Relaxed crystal structures

ErSCl (Pmmn), relaxed in HSE06+D3:
{"group": "Pmmn", "origin": 2, "cell": {"a": 3.909, "b": 5.258, "c": 7.283}, "sites": [["Er", "2a", 0.25, 0.25, 0.1568], ["S", "2b", 0.25, 0.75, 0.0988], ["Cl", "2b", 0.25, 0.75, 0.6049]]}

AuSCl (P-1), relaxed in HSE06+D3:
{"group": "P-1", "cell": {"a": 5.425, "b": 5.654, "c": 5.152, "alpha": 115.95, "beta": 86.95, "gamma": 102.06}, "sites": [["Au", "1a", 0, 0, 0], ["Au", "1e", 0.5, 0.5, 0], ["S", "2i", 0.0944, 0.4689, 0.1501], ["Cl", "2i", 0.3018, 0.1056, 0.3494]]}

BiOCl (P4/nmm), relaxed in HSE06+D3:
{"group": "P4/nmm", "origin": 2, "cell": {"a": 3.854, "c": 7.258}, "sites": [["Bi", "2c", 0.25, 0.25, 0.1721], ["O", "2a", 0.75, 0.25, 0], ["Cl", "2c", 0.25, 0.25, 0.6466]]}

InSeCl (P21/c), relaxed in HSE06+D3:
{"group": "P2_1/c", "cell": {"a": 6.558, "b": 7.426, "c": 6.89, "beta": 113.97}, "sites": [["In", "4e", -0.0338, 0.1261, 0.267], ["Se", "4e", 0.2547, 0.6177, 0.9842], ["Cl", "4e", 0.2507, 0.1225, 0.0107]]}

InSeCl (Pmmn), relaxed in HSE06+D3:
{"group": "Pmmn", "origin": 2, "cell": {"a": 3.756, "b": 5.509, "c": 7.233}, "sites": [["In", "2a", 0.25, 0.25, 0.145], ["Se", "2b", 0.25, 0.75, 0.118], ["Cl", "2b", 0.25, 0.75, 0.6139]]}

BeHCl (Cmc21), relaxed in HSE06+D3:
{"group": "Cmc2_1", "cell": {"a": 3.239, "b": 12.758, "c": 4.044}, "sites": [["Be", "4a", 0, 0.0588, 0], ["H", "4a", 0, 0.0412, 0.3477], ["Cl", "4a", 0, 0.3542, 0.3954]]}

AuSCl (P21/c), relaxed in HSE06+D3:
{"group": "P2_1/c", "cell": {"a": 8.848, "b": 4.521, "c": 7.285, "beta": 99.38}, "sites": [["Au", "4e", 0.875, 0.2379, 0.866], ["S", "4e", 0.1276, 0.0761, 0.8793], ["Cl", "4e", 0.6316, 0.393, 0.8791]]}

AuSCl (P21/c), relaxed in rev-vdW-DF2:
{"group": "P2_1/c", "cell": {"a": 8.877, "b": 4.636, "c": 7.37, "beta": 100.2}, "sites": [["Au", "4e", 0.876, 0.2413, 0.8663], ["S", "4e", 0.1297, 0.0752, 0.8806], ["Cl", "4e", 0.6309, 0.4044, 0.8789]]}

AuSCl (P-1), relaxed in rev-vdW-DF2:
{"group": "P-1", "cell": {"a": 5.459, "b": 5.739, "c": 5.294, "alpha": 116.64, "beta": 87.49, "gamma": 102.58}, "sites": [["Au", "1a", 0, 0, 0], ["Au", "1e", 0.5, 0.5, 0], ["S", "2i", 0.097, 0.4729, 0.1519], ["Cl", "2i", 0.3014, 0.115, 0.3586]]}
